Relaxed point defects in SMg3Se2 (P-3m1)

Each is one defect in a periodic cell, named by the atoms that it adds and removes. Nearby atoms may have rearranged, and its site needn't be the most stable one. Unless it was free, the lattice is the bulk crystal's, which may come from another functional.

S in place of one Mg atom (Mg26S10Se18, charge -3, atomic moments summing to 0.6 μB), loosely relaxed in r2SCAN+rVV10:
54
Lattice="-11.3856 0 0 -5.6928 -9.8602 0 -5.6928 3.2867 9.2994" pbc="T T T"
S -11.389 -6.627 0.043
S -13.274 -3.289 0.024
S -9.501 -3.289 0.022
S -5.696 -3.3 0.027
S -7.581 -0.039 0.025
S -3.806 -0.037 0.024
S -5.705 -7.137 0.301
Mg -13.247 -7.69 1.525
Mg -9.532 -7.692 1.528
Mg -7.582 -4.507 1.476
Mg -3.807 -4.506 1.476
Mg -11.386 -4.415 1.468
Mg -9.535 -1.095 1.477
Mg -5.694 -1.138 1.49
Mg -1.852 -1.094 1.477
Se -13.248 -5.479 3.133
Se -9.527 -5.478 3.134
Se -15.156 -2.219 3.057
Se -11.387 -2.228 3.12
Se -7.619 -2.22 3.057
Se -9.457 1.077 3.066
Se -5.695 1.073 3.082
Se -1.934 1.076 3.067
Se -5.694 -5.395 3.156
Mg -18.944 -6.596 4.616
Mg -15.216 -6.595 4.617
Mg -15.093 0.036 4.613
Mg -11.388 0.043 4.577
Mg -7.683 0.038 4.611
Mg -11.387 -6.592 4.722
Mg -17.081 -3.357 4.666
Mg -13.3 -3.325 4.698
Mg -9.477 -3.326 4.699
Se -11.39 -4.42 6.218
Se -5.695 -1.083 6.159
Se -15.154 2.176 6.236
Se -7.621 2.176 6.237
Se -18.984 -4.426 6.26
Se -15.18 -4.423 6.26
Se -13.267 -1.111 6.26
Se -9.505 -1.11 6.259
Se -11.386 2.156 6.274
Mg -18.838 -2.153 7.739
Mg -15.321 -2.151 7.736
Mg -17.08 1.03 7.788
Mg -17.08 -5.478 7.861
Mg -11.383 -2.201 7.879
Mg -13.319 1.092 7.869
Mg -9.455 1.092 7.87
Mg -21.096 -5.283 8.174
Mg -13.064 -5.282 8.179
S -17.077 2.927 9.233
S -20.301 -3.131 9.283
S -13.868 -3.129 9.288

Se in place of one Mg atom (Mg26S9Se19, charge +2), loosely relaxed in r2SCAN+rVV10:
54
Lattice="-11.3856 0 0 -5.6928 -9.8602 0 -5.6928 3.2867 9.2994" pbc="T T T"
S -11.386 0 0.023
Mg -13.228 -7.633 1.399
Mg -9.544 -7.633 1.398
Mg -5.694 -7.638 1.421
Mg -11.386 -4.454 1.4
Mg -9.458 -1.115 1.424
Mg -1.928 -1.114 1.424
Mg -7.566 -4.374 1.466
Mg -3.82 -4.374 1.466
Mg -5.693 -1.113 1.461
Se -11.385 -8.747 3.02
Se -13.277 -5.48 3.027
Se -9.495 -5.482 3.025
Se -5.694 -5.499 3.061
Se -7.593 -2.189 3.05
Se -3.793 -2.189 3.051
Se -11.386 -2.149 3.102
Se -13.255 1.066 3.113
Se -9.518 1.065 3.113
Mg -15.149 -6.528 4.647
Mg -7.623 -6.529 4.647
Mg -13.317 -3.33 4.64
Mg -9.455 -3.331 4.639
Mg -5.693 -3.292 4.627
Se -11.388 -0.003 4.631
Mg -7.528 0 4.642
Mg -3.858 -0.001 4.643
Mg -11.385 -6.568 4.651
Se -18.968 -4.378 6.25
Se -15.189 -4.379 6.25
Se -11.386 -4.364 6.221
Se -13.262 -1.07 6.175
Se -9.509 -1.07 6.175
Se -15.18 2.189 6.229
Se -11.386 2.154 6.185
Se -7.591 2.189 6.229
Se -17.08 -1.114 6.255
Mg -20.897 -5.487 7.81
Mg -13.261 -5.487 7.81
Mg -11.387 -2.216 7.846
Mg -17.079 1.111 7.815
Mg -13.311 1.11 7.847
Mg -9.461 1.11 7.847
Mg -17.079 -5.42 7.863
Mg -18.933 -2.219 7.862
Mg -15.224 -2.218 7.86
S -18.97 -6.557 9.286
S -15.188 -6.555 9.286
S -20.862 -3.288 9.288
S -17.077 -3.285 9.279
S -13.297 -3.289 9.288
S -18.966 -0.018 9.292
S -15.192 -0.017 9.292
S -11.386 0 9.254

Se in place of one Mg atom (Mg26S9Se19, charge -2), loosely relaxed in r2SCAN+rVV10:
54
Lattice="-11.3856 0 0 -5.6928 -9.8602 0 -5.6928 3.2867 9.2994" pbc="T T T"
S -11.395 -6.564 0.023
S -13.262 -3.257 0.021
S -9.493 -3.271 0.018
S -5.668 -3.281 0.032
S -11.125 -0.324 0
S -7.516 -0.028 0.017
S -3.805 -0.011 0.007
S -7.96 -6.077 0.137
Se -6.545 -7.925 0.235
Mg -13.331 -7.656 1.475
Mg -9.428 -7.642 1.517
Mg -3.79 -4.452 1.474
Mg -11.368 -4.371 1.484
Mg -9.415 -1.084 1.54
Mg -5.634 -1.081 1.475
Mg -1.799 -0.979 1.471
Mg -7.553 -4.263 1.624
Se -11.394 -8.74 3.049
Se -13.267 -5.47 3.102
Se -9.512 -5.431 3.145
Se -5.693 -5.45 3.084
Se -11.366 -2.197 3.097
Se -7.568 -2.16 3.103
Se -3.771 -2.21 3.052
Se -9.473 1.085 3.082
Se -13.413 1.02 3.226
Mg -18.94 -6.604 4.609
Mg -15.23 -6.604 4.565
Mg -17.055 -3.355 4.606
Mg -11.392 0.036 4.621
Mg -7.669 0.036 4.612
Mg -11.339 -6.586 4.661
Mg -13.249 -3.259 4.651
Mg -9.495 -3.286 4.711
Mg -15.18 -0.023 4.692
Se -18.951 -4.412 6.237
Se -15.179 -4.36 6.244
Se -11.357 -4.411 6.2
Se -5.709 -1.094 6.201
Se -7.581 2.145 6.226
Se -13.238 -1.13 6.289
Se -9.506 -1.099 6.254
Se -15.142 2.187 6.256
Se -11.351 2.194 6.267
Mg -13.4 -5.596 7.607
Mg -18.942 -2.178 7.826
Mg -15.277 -2.126 7.773
Mg -17.04 1.037 7.813
Mg -13.27 1.071 7.846
Mg -20.884 -5.455 7.917
Mg -17.084 -5.469 7.871
Mg -9.491 1.053 7.874
Mg -11.396 -2.363 8.005
S -20.649 -3.2 9.221

Se in place of one Mg atom (Mg26S9Se19, charge -4), relaxed in r2SCAN+rVV10:
54
Lattice="-11.3856 0 0 -5.6928 -9.8602 0 -5.6928 3.2867 9.2994" pbc="T T T"
S -11.387 -6.605 0.037
S -9.482 -3.274 0.024
S -5.696 -3.293 0.015
S -1.91 -3.273 0.026
S -7.589 -0.012 0.004
S -3.8 -0.011 0.002
Se -5.693 -7.574 0.646
Mg -11.388 -4.389 1.444
Mg -13.316 -7.624 1.466
Mg -9.46 -7.623 1.466
Mg -7.601 -4.474 1.459
Mg -3.788 -4.474 1.46
Mg -9.547 -1.089 1.466
Mg -5.695 -1.103 1.493
Mg -1.842 -1.089 1.466
Se -11.388 -8.753 3.045
Se -7.608 -2.206 3.049
Se -3.782 -2.205 3.046
Se -13.247 -5.455 3.132
Se -9.529 -5.454 3.131
Se -5.695 -5.406 3.125
Se -11.388 -2.238 3.128
Se -9.436 1.065 3.094
Se -1.954 1.064 3.094
Mg -18.944 -6.595 4.606
Mg -15.217 -6.595 4.607
Mg -17.081 -3.389 4.637
Mg -11.387 0.039 4.595
Mg -15.086 0.052 4.618
Mg -7.691 0.052 4.618
Mg -11.388 -6.59 4.727
Mg -13.29 -3.295 4.731
Mg -9.489 -3.296 4.732
Se -5.695 -1.079 6.075
Se -18.981 -4.417 6.234
Se -15.184 -4.415 6.232
Se -13.252 -1.091 6.239
Se -9.524 -1.094 6.243
Se -15.153 2.197 6.231
Se -7.622 2.195 6.232
Se -11.391 -4.414 6.268
Se -11.388 2.181 6.278
Mg -18.81 -2.105 7.678
Mg -15.349 -2.105 7.679
Mg -17.081 0.944 7.707
Mg -17.08 -5.444 7.851
Mg -13.322 1.074 7.851
Mg -9.454 1.074 7.851
Mg -11.386 -2.44 8.207
Mg -21.131 -5.3 8.29
Mg -13.027 -5.301 8.294
S -20.315 -2.995 9.163
S -13.842 -2.995 9.163
S -17.079 2.719 9.184

Se in place of one Mg atom (Mg26S9Se19, charge +1, atomic moments summing to 0.7 μB), relaxed in r2SCAN+rVV10:
54
Lattice="-11.3856 0 0 -5.6928 -9.8602 0 -5.6928 3.2867 9.2994" pbc="T T T"
S -17.082 -9.854 0.012
S -7.602 -6.614 0.035
S -9.527 -3.278 0.036
Mg -13.214 -7.627 1.415
Mg -9.513 -7.648 1.425
Mg -11.384 -4.421 1.423
Mg -9.454 -1.074 1.444
Mg -1.922 -1.109 1.441
Mg -5.66 -7.664 1.45
Mg -7.577 -4.38 1.457
Mg -3.813 -4.381 1.463
Mg -5.692 -1.102 1.456
Se -15.023 -8.686 2.931
Se -11.33 -8.751 3.03
Se -9.49 -5.475 3.039
Se -13.25 -5.425 3.038
Se -7.583 -2.193 3.04
Se -5.697 -5.5 3.051
Se -3.802 -2.197 3.055
Se -11.387 -2.13 3.11
Se -13.263 1.049 3.129
Mg -15.143 -6.568 4.601
Mg -11.385 -6.566 4.641
Mg -7.617 -6.548 4.642
Mg -9.462 -3.314 4.633
Mg -5.693 -3.296 4.633
Se -11.389 -0.001 4.641
Mg -7.55 0.026 4.594
Mg -13.322 -3.291 4.677
Mg -15.22 -0.026 4.682
Se -9.51 -1.049 6.145
Se -18.973 -4.385 6.236
Se -15.215 -4.434 6.24
Se -11.384 -4.361 6.225
Se -5.747 -1.112 6.246
Se -11.385 2.128 6.167
Se -15.189 2.193 6.235
Se -7.585 2.197 6.22
Se -13.444 -1.174 6.347
Mg -20.887 -5.48 7.816
Mg -13.267 -5.479 7.812
Mg -11.423 -2.197 7.827
Mg -17.08 1.101 7.817
Mg -13.321 1.073 7.833
Mg -9.465 1.109 7.835
Mg -17.08 -5.438 7.856
Mg -18.948 -2.214 7.854
Mg -15.249 -2.234 7.862
S -18.938 -6.583 9.24
S -9.478 -3.247 9.24
S -15.184 -6.572 9.283
S -17.077 -3.287 9.289
S -11.383 -0.006 9.262
S -7.587 -0.001 9.292

Se in place of one Mg atom (Mg26S9Se19, charge -1, atomic moments summing to 0.7 μB), loosely relaxed in r2SCAN+rVV10:
54
Lattice="-11.3856 0 0 -5.6928 -9.8602 0 -5.6928 3.2867 9.2994" pbc="T T T"
S -11.392 -6.567 0.014
S -13.273 -3.284 0.019
S -9.48 -3.288 0.01
S -5.661 -3.245 0.021
S -11.117 -0.368 0.036
S -7.526 -0.016 0.019
S -3.814 -0.007 0.01
S -7.821 -6.102 0.081
Se -6.523 -8.037 0.397
Mg -13.351 -7.643 1.475
Mg -9.522 -7.616 1.491
Mg -3.796 -4.457 1.479
Mg -11.368 -4.37 1.48
Mg -13.232 -1.13 1.479
Mg -5.65 -1.077 1.485
Mg -7.538 -4.263 1.612
Mg -9.392 -1.102 1.571
Se -11.394 -8.742 3.06
Se -13.257 -5.466 3.112
Se -9.508 -5.443 3.132
Se -5.684 -5.439 3.089
Se -11.366 -2.215 3.122
Se -7.568 -2.168 3.113
Se -3.773 -2.203 3.058
Se -9.459 1.087 3.081
Se -1.966 1.059 3.077
Mg -18.924 -6.578 4.606
Mg -15.222 -6.599 4.568
Mg -17.061 -3.351 4.622
Mg -11.361 0.046 4.6
Mg -7.651 0.041 4.613
Mg -3.815 -0.012 4.638
Mg -11.357 -6.568 4.682
Mg -13.26 -3.27 4.675
Mg -9.503 -3.295 4.732
Se -18.967 -4.406 6.239
Se -13.262 -1.071 6.222
Se -9.504 -1.084 6.242
Se -5.71 -1.105 6.2
Se -15.143 2.182 6.216
Se -11.359 2.197 6.249
Se -7.577 2.154 6.244
Se -15.181 -4.361 6.254
Se -11.397 -4.395 6.34
Mg -13.448 -5.616 7.671
Mg -18.965 -2.187 7.819
Mg -15.264 -2.129 7.777
Mg -17.041 1.006 7.796
Mg -13.275 1.091 7.845
Mg -20.838 -5.48 7.917
Mg -17.093 -5.48 7.857
Mg -11.342 -2.17 7.914
Mg -9.494 1.071 7.86
S -20.709 -3.202 9.221

Se in place of one Mg atom (Mg26S9Se19, charge -3, atomic moments summing to 0.6 μB), relaxed in r2SCAN+rVV10:
54
Lattice="-11.3856 0 0 -5.6928 -9.8602 0 -5.6928 3.2867 9.2994" pbc="T T T"
S -13.281 -3.291 0.025
S -9.496 -3.291 0.024
S -5.695 -3.293 0.023
S -7.581 -0.045 0.017
S -3.806 -0.044 0.016
S -11.39 -6.632 0.052
Se -5.704 -7.137 0.43
Mg -13.238 -7.703 1.536
Mg -9.54 -7.705 1.538
Mg -7.563 -4.529 1.469
Mg -3.824 -4.528 1.469
Mg -11.387 -4.414 1.466
Mg -9.537 -1.094 1.477
Mg -5.694 -1.142 1.486
Mg -1.851 -1.092 1.477
Se -15.172 -8.774 3.062
Se -7.605 -8.776 3.064
Se -13.249 -5.474 3.133
Se -9.525 -5.473 3.133
Se -11.387 -2.224 3.121
Se -7.612 -2.21 3.061
Se -3.777 -2.209 3.06
Se -5.696 1.055 3.099
Se -17.078 -5.376 3.198
Mg -18.944 -6.597 4.62
Mg -15.216 -6.597 4.622
Mg -15.076 0.045 4.606
Mg -11.387 0.044 4.579
Mg -7.701 0.047 4.605
Mg -11.387 -6.594 4.716
Mg -17.08 -3.335 4.683
Mg -13.303 -3.318 4.689
Mg -9.473 -3.319 4.691
Se -5.695 -1.061 6.131
Se -11.39 -4.421 6.215
Se -15.157 2.191 6.245
Se -7.616 2.191 6.246
Se -18.995 -4.431 6.263
Se -15.168 -4.428 6.263
Se -13.267 -1.109 6.258
Se -9.506 -1.109 6.258
Se -11.387 2.157 6.278
Mg -18.827 -2.136 7.726
Mg -15.334 -2.133 7.723
Mg -11.385 -2.191 7.846
Mg -17.08 1.021 7.799
Mg -17.08 -5.473 7.86
Mg -13.319 1.088 7.867
Mg -9.455 1.088 7.867
Mg -21.052 -5.315 8.127
Mg -13.108 -5.312 8.132
S -17.077 2.919 9.228
S -20.266 -3.145 9.274
S -13.904 -3.142 9.277

Mg in place of one S atom (Mg28S8Se18, charge +2), loosely relaxed in r2SCAN+rVV10:
54
Lattice="-11.3856 0 0 -5.6928 -9.8602 0 -5.6928 3.2867 9.2994" pbc="T T T"
S -13.262 -9.829 0.019
S -9.509 -9.831 0.021
S -15.141 -6.578 0.029
S -7.629 -6.581 0.03
S -13.261 -3.314 0.03
S -9.512 -3.312 0.028
S -5.694 -3.287 0.013
Mg -9.524 -7.651 1.533
Mg -5.693 -7.651 1.5
Mg -13.247 -7.65 1.531
Mg -11.386 -4.414 1.536
Mg -7.616 -4.394 1.487
Mg -3.769 -4.394 1.487
Mg -9.474 -1.101 1.486
Mg -5.693 -1.069 1.485
Mg -1.911 -1.101 1.487
Se -5.693 -5.485 3.002
Se -7.601 -2.181 3.003
Se -3.784 -2.181 3.003
Se -15.18 -8.768 3.067
Se -7.592 -8.767 3.068
Se -13.273 -5.481 3.141
Se -9.498 -5.48 3.139
Se -11.386 -2.189 3.082
Se -5.693 1.101 3.133
Mg -5.691 -3.282 4.451
Mg -18.946 -6.578 4.632
Mg -15.212 -6.578 4.631
Mg -13.298 -3.25 4.627
Mg -9.473 -3.25 4.627
Mg -15.16 -0.023 4.637
Mg -7.611 -0.025 4.636
Mg -11.385 -6.576 4.684
Mg -11.386 0.001 4.672
Se -15.271 -4.32 6.1
Se -7.496 -4.317 6.098
Se -5.693 -1.205 6.11
Se -17.078 -7.655 6.237
Se -13.292 -1.104 6.252
Se -9.479 -1.103 6.252
Se -15.24 2.221 6.442
Se -7.529 2.22 6.445
Se -11.384 -4.473 6.473
Mg -17.078 -5.47 7.822
Mg -20.417 -5.217 7.761
Mg -13.736 -5.22 7.765
Mg -18.971 -2.193 7.832
Mg -15.186 -2.194 7.831
Mg -17.08 0.576 7.768
Mg -11.385 -2.161 7.874
Mg -13.249 1.077 7.867
Mg -9.523 1.076 7.868
Mg -11.383 -6.57 8.221
S -17.078 -3.284 9.291

Mg in place of one S atom (Mg28S8Se18, charge +4), loosely relaxed in r2SCAN+rVV10:
54
Lattice="-11.3856 0 0 -5.6928 -9.8602 0 -5.6928 3.2867 9.2994" pbc="T T T"
S -11.385 -6.568 0
S -5.692 -3.277 0.046
S -7.612 0.006 0.034
S -3.773 0.006 0.036
S -15.176 -6.571 0.063
S -7.594 -6.572 0.064
S -13.272 -3.27 0.053
S -9.5 -3.27 0.052
Mg -13.243 -7.643 1.536
Mg -9.528 -7.644 1.536
Mg -11.386 -4.421 1.537
Mg -7.6 -4.383 1.503
Mg -3.784 -4.384 1.503
Mg -5.693 -1.082 1.485
Mg -5.692 -7.439 1.643
Mg -9.287 -1.2 1.638
Mg -2.098 -1.201 1.639
Se -15.207 -8.775 3.018
Se -7.565 -8.775 3.019
Se -11.385 -2.15 3.013
Se -13.291 -5.46 3.131
Se -9.48 -5.46 3.132
Se -5.692 -5.415 3.084
Se -7.536 -2.218 3.084
Se -3.849 -2.219 3.084
Se -5.692 1.063 3.106
Mg -11.386 -6.596 4.424
Mg -18.923 -6.561 4.631
Mg -15.231 -6.562 4.633
Mg -5.692 -3.295 4.578
Mg -13.327 -3.234 4.624
Mg -9.444 -3.235 4.625
Mg -15.161 -0.053 4.634
Mg -7.61 -0.051 4.636
Mg -11.385 0.007 4.678
Se -15.258 -4.328 6.131
Se -7.511 -4.327 6.131
Se -17.078 -1.214 6.128
Se -11.387 2.204 6.246
Se -13.283 -1.106 6.255
Se -9.488 -1.107 6.255
Se -15.185 2.173 6.381
Se -7.585 2.174 6.383
Se -11.386 -4.41 6.488
Mg -11.387 -6.625 7.364
Mg -17.077 -5.474 7.821
Mg -20.365 -5.155 7.841
Mg -13.791 -5.155 7.841
Mg -18.981 -2.193 7.828
Mg -15.175 -2.194 7.826
Mg -17.078 0.449 7.849
Mg -11.386 -2.105 7.907
Mg -13.212 1.061 7.882
Mg -9.559 1.062 7.882

Mg in place of one S atom (Mg28S8Se18, charge -2, atomic moments summing to 0.7 μB), loosely relaxed in r2SCAN+rVV10:
54
Lattice="-11.3856 0 0 -5.6928 -9.8602 0 -5.6928 3.2867 9.2994" pbc="T T T"
S -11.386 -6.585 0.009
S -15.121 -6.449 0.028
S -7.65 -6.441 0.032
S -13.349 -3.431 0.049
S -9.418 -3.428 0.049
S -7.513 0.006 0.028
S -3.881 0.012 0.032
Mg -5.698 -7.882 1.218
Mg -13.032 -1.059 1.314
Mg -9.752 -1.052 1.289
Mg -13.292 -7.669 1.507
Mg -9.483 -7.667 1.512
Mg -11.386 -4.404 1.527
Mg -7.58 -4.378 1.523
Mg -3.802 -4.383 1.518
Mg -5.695 -1.082 1.496
Se -5.69 -5.511 3.047
Se -7.631 -2.156 3.041
Se -3.749 -2.155 3.036
Se -15.184 -8.762 3.056
Se -7.584 -8.758 3.055
Se -11.386 -8.745 3.104
Se -13.267 -5.498 3.107
Se -9.504 -5.497 3.106
Se -11.382 -2.238 3.119
Mg -5.693 -3.272 4.504
Mg -15.169 -6.63 4.649
Mg -15.14 0.049 4.645
Mg -11.383 -0.001 4.611
Mg -7.629 0.048 4.648
Mg -18.984 -6.627 4.65
Mg -13.245 -3.276 4.653
Mg -9.52 -3.274 4.655
Mg -11.383 -6.567 4.761
Se -18.91 -4.344 6.186
Se -15.248 -4.339 6.181
Se -11.381 -4.327 6.217
Se -17.077 -1.156 6.188
Se -13.274 -1.08 6.237
Se -9.493 -1.079 6.241
Se -11.382 2.19 6.234
Se -15.151 2.181 6.251
Se -7.613 2.183 6.254
Mg -17.08 -5.501 7.849
Mg -18.987 -2.185 7.836
Mg -15.17 -2.183 7.833
Mg -11.383 -2.199 7.84
Mg -20.629 -5.248 7.876
Mg -13.545 -5.233 7.883
Mg -13.304 1.104 7.851
Mg -9.459 1.107 7.856
Mg -17.071 0.712 7.967
Mg -11.405 -6.604 8.599
S -11.383 0.015 9.285

Mg in place of one S atom (Mg28S8Se18, charge -4), loosely relaxed in r2SCAN+rVV10:
54
Lattice="-11.3856 0 0 -5.6928 -9.8602 0 -5.6928 3.2867 9.2994" pbc="T T T"
S -11.388 -6.576 0.036
S -15.09 -6.411 0.058
S -7.676 -6.398 0.07
S -13.363 -3.396 0.073
S -9.394 -3.394 0.08
S -7.45 -0.059 0.095
S -3.988 -0.024 0.092
Mg -1.511 -0.88 1.038
Mg -9.926 -0.834 0.952
Mg -5.717 -8.078 1.073
Mg -13.293 -7.664 1.547
Mg -3.797 -4.37 1.546
Mg -11.386 -4.341 1.537
Mg -9.49 -7.661 1.562
Mg -7.571 -4.358 1.561
Mg -5.708 -1.142 1.572
Se -11.388 -8.752 3.111
Se -15.179 -8.749 3.051
Se -7.574 -8.722 3.053
Se -17.064 -5.504 3.087
Se -13.247 -5.49 3.116
Se -9.519 -5.489 3.115
Se -15.133 -2.176 3.094
Se -11.373 -2.202 3.076
Se -7.6 -2.2 3.136
Mg -18.978 -6.632 4.645
Mg -15.167 -6.647 4.632
Mg -5.68 -3.29 4.569
Mg -15.105 0.014 4.608
Mg -11.379 -0.005 4.562
Mg -7.654 0.017 4.625
Mg -13.194 -3.273 4.653
Mg -9.557 -3.268 4.657
Mg -11.374 -6.593 4.778
Se -15.112 2.09 6.149
Se -18.924 -4.377 6.242
Se -15.231 -4.358 6.223
Se -11.374 -4.349 6.221
Se -17.073 -1.153 6.247
Se -13.242 -1.094 6.25
Se -7.638 2.112 6.17
Se -11.375 2.171 6.246
Se -9.517 -1.089 6.255
Mg -17.095 -5.513 7.861
Mg -11.375 -2.252 7.867
Mg -18.992 -2.155 7.856
Mg -15.162 -2.154 7.853
Mg -13.311 1.098 7.852
Mg -9.445 1.106 7.861
Mg -20.553 -5.29 8.042
Mg -17.05 0.774 7.999
Mg -13.681 -5.264 8.07
Mg -11.444 -6.495 8.226
S -11.38 -0.008 9.296

Mg in place of one S atom (Mg28S8Se18, charge +3, atomic moments summing to 0.3 μB), loosely relaxed in r2SCAN+rVV10:
54
Lattice="-11.3856 0 0 -5.6928 -9.8602 0 -5.6928 3.2867 9.2994" pbc="T T T"
S -13.275 -9.844 0.029
S -9.497 -9.846 0.031
S -15.161 -6.57 0.044
S -7.609 -6.572 0.044
S -13.271 -3.297 0.044
S -9.503 -3.295 0.041
S -5.694 -3.286 0.035
Mg -13.24 -7.643 1.538
Mg -9.531 -7.644 1.539
Mg -11.386 -4.424 1.542
Mg -7.607 -4.388 1.5
Mg -3.78 -4.389 1.5
Mg -5.693 -1.078 1.493
Mg -5.693 -7.519 1.571
Mg -9.356 -1.166 1.566
Mg -2.029 -1.166 1.567
Se -15.197 -8.775 3.027
Se -7.574 -8.774 3.029
Se -5.693 -5.445 3.049
Se -11.386 -2.166 3.032
Se -13.281 -5.473 3.137
Se -9.489 -5.473 3.135
Se -7.563 -2.203 3.051
Se -3.822 -2.203 3.051
Se -5.693 1.087 3.127
Mg -5.692 -3.29 4.521
Mg -18.941 -6.572 4.63
Mg -15.216 -6.572 4.63
Mg -11.385 -6.578 4.592
Mg -13.306 -3.246 4.625
Mg -9.465 -3.246 4.625
Mg -15.161 -0.031 4.635
Mg -7.61 -0.032 4.635
Mg -11.386 0.003 4.665
Se -15.263 -4.326 6.117
Se -7.504 -4.324 6.115
Se -5.693 -1.209 6.12
Se -13.287 -1.101 6.247
Se -9.484 -1.1 6.247
Se -11.385 2.203 6.235
Se -15.218 2.203 6.407
Se -7.552 2.203 6.411
Se -11.384 -4.44 6.451
Mg -11.383 -6.596 7.774
Mg -17.078 -5.473 7.817
Mg -20.383 -5.183 7.817
Mg -13.77 -5.187 7.819
Mg -18.978 -2.193 7.824
Mg -15.178 -2.194 7.823
Mg -17.081 0.505 7.821
Mg -11.385 -2.134 7.88
Mg -13.231 1.069 7.872
Mg -9.541 1.068 7.873
S -17.078 -3.282 9.294

Mg in place of one S atom (Mg28S8Se18, charge +1, atomic moments summing to 0.3 μB), loosely relaxed in r2SCAN+rVV10:
54
Lattice="-11.3856 0 0 -5.6928 -9.8602 0 -5.6928 3.2867 9.2994" pbc="T T T"
S -13.282 -9.825 0.012
S -9.486 -9.825 0.009
S -15.139 -6.518 0.01
S -7.628 -6.532 0.007
S -13.314 -3.389 0.043
S -9.461 -3.387 0.043
S -5.694 -3.268 0.009
Mg -5.686 -7.679 1.383
Mg -1.86 -1.15 1.445
Mg -13.263 -7.652 1.516
Mg -9.506 -7.655 1.515
Mg -11.387 -4.436 1.533
Mg -7.596 -4.4 1.495
Mg -3.79 -4.396 1.497
Mg -9.521 -1.148 1.452
Mg -5.692 -1.064 1.479
Se -15.188 -8.773 3.043
Se -7.581 -8.772 3.043
Se -5.693 -5.505 3.009
Se -7.604 -2.178 3.014
Se -3.781 -2.176 3.013
Se -11.385 -8.753 3.128
Se -13.275 -5.496 3.13
Se -9.496 -5.496 3.129
Se -11.386 -2.204 3.07
Mg -5.693 -3.282 4.48
Mg -18.963 -6.591 4.649
Mg -15.196 -6.591 4.648
Mg -13.265 -3.26 4.641
Mg -9.507 -3.262 4.641
Mg -15.162 0.003 4.644
Mg -11.386 0.004 4.646
Mg -7.608 0.001 4.642
Mg -11.385 -6.567 4.708
Se -15.257 -4.323 6.13
Se -7.516 -4.323 6.131
Se -5.694 -1.17 6.146
Se -13.29 -1.074 6.239
Se -9.482 -1.074 6.238
Se -11.386 2.203 6.237
Se -11.389 -4.384 6.326
Se -15.235 2.242 6.44
Se -7.539 2.244 6.439
Mg -17.079 -5.479 7.824
Mg -20.522 -5.187 7.781
Mg -13.636 -5.197 7.77
Mg -18.978 -2.19 7.825
Mg -15.178 -2.192 7.824
Mg -11.385 -2.15 7.851
Mg -17.083 0.592 7.888
Mg -13.266 1.086 7.869
Mg -9.507 1.083 7.869
Mg -11.375 -6.648 8.4
S -17.077 -3.303 9.294

Mg in place of one S atom (Mg28S8Se18, charge -1, atomic moments summing to 0.3 μB), relaxed in r2SCAN+rVV10:
54
Lattice="-11.3856 0 0 -5.6928 -9.8602 0 -5.6928 3.2867 9.2994" pbc="T T T"
S -11.386 -6.583 0.009
S -15.124 -6.453 0.024
S -7.648 -6.449 0.025
S -13.34 -3.418 0.044
S -9.43 -3.418 0.043
S -7.499 0.004 0.032
S -3.887 0.005 0.034
Mg -5.696 -7.762 1.25
Mg -9.642 -1.088 1.309
Mg -1.745 -1.088 1.317
Mg -13.272 -7.666 1.512
Mg -9.5 -7.667 1.514
Mg -11.386 -4.422 1.529
Mg -7.585 -4.38 1.521
Mg -3.8 -4.382 1.52
Mg -5.693 -1.084 1.503
Se -15.188 -8.775 3.028
Se -7.583 -8.774 3.028
Se -5.692 -5.519 3.042
Se -7.628 -2.164 3.04
Se -3.757 -2.164 3.039
Se -11.386 -8.748 3.123
Se -13.27 -5.501 3.117
Se -9.501 -5.5 3.116
Se -11.385 -2.218 3.073
Mg -5.692 -3.28 4.503
Mg -11.385 -0.004 4.606
Mg -18.987 -6.622 4.652
Mg -15.169 -6.621 4.652
Mg -11.384 -6.562 4.748
Mg -13.241 -3.274 4.651
Mg -9.528 -3.274 4.652
Mg -15.15 0.04 4.653
Mg -7.62 0.039 4.653
Se -18.908 -4.341 6.171
Se -15.247 -4.341 6.171
Se -17.078 -1.163 6.177
Se -13.279 -1.076 6.228
Se -9.491 -1.075 6.229
Se -11.384 2.191 6.218
Se -11.384 -4.35 6.258
Se -15.187 2.195 6.32
Se -7.578 2.198 6.329
Mg -17.078 -5.497 7.836
Mg -18.984 -2.185 7.823
Mg -15.173 -2.184 7.821
Mg -11.385 -2.178 7.835
Mg -20.566 -5.236 7.882
Mg -13.593 -5.231 7.888
Mg -13.283 1.098 7.852
Mg -9.487 1.098 7.854
Mg -17.077 0.675 7.954
Mg -11.389 -6.584 8.548
S -11.385 0.011 9.289

Mg in place of one S atom (Mg28S8Se18, charge -3, atomic moments summing to 0.3 μB), loosely relaxed in r2SCAN+rVV10:
54
Lattice="-11.3856 0 0 -5.6928 -9.8602 0 -5.6928 3.2867 9.2994" pbc="T T T"
S -11.387 -6.58 0.036
S -15.11 -6.404 0.073
S -7.66 -6.394 0.077
S -13.365 -3.408 0.066
S -9.402 -3.404 0.069
S -7.435 -0.049 0.093
S -3.973 -0.035 0.093
Mg -5.703 -8.032 1.038
Mg -9.873 -0.87 0.989
Mg -1.54 -0.895 1.04
Mg -11.385 -4.363 1.538
Mg -13.278 -7.664 1.55
Mg -9.5 -7.663 1.558
Mg -7.57 -4.352 1.561
Mg -3.81 -4.36 1.554
Mg -5.7 -1.14 1.574
Se -15.188 -8.777 3.026
Se -7.578 -8.77 3.026
Se -11.386 -8.752 3.123
Se -17.072 -5.516 3.089
Se -13.258 -5.489 3.115
Se -9.51 -5.489 3.114
Se -15.144 -2.181 3.104
Se -11.379 -2.192 3.054
Se -7.604 -2.193 3.127
Mg -18.977 -6.641 4.633
Mg -15.172 -6.642 4.631
Mg -13.203 -3.268 4.649
Mg -5.685 -3.294 4.564
Mg -15.117 0.023 4.63
Mg -11.383 -0.012 4.574
Mg -7.647 0.022 4.636
Mg -9.556 -3.267 4.651
Mg -11.38 -6.573 4.756
Se -18.922 -4.365 6.235
Se -15.233 -4.358 6.226
Se -11.378 -4.348 6.227
Se -17.075 -1.149 6.238
Se -13.255 -1.09 6.249
Se -15.129 2.14 6.194
Se -7.63 2.144 6.206
Se -11.38 2.173 6.233
Se -9.509 -1.088 6.252
Mg -15.163 -2.164 7.848
Mg -17.086 -5.512 7.853
Mg -18.992 -2.17 7.85
Mg -11.382 -2.23 7.863
Mg -13.298 1.099 7.855
Mg -9.465 1.1 7.861
Mg -20.52 -5.276 8.043
Mg -17.068 0.737 8.013
Mg -13.675 -5.257 8.065
Mg -11.416 -6.501 8.219
S -11.383 -0.003 9.296
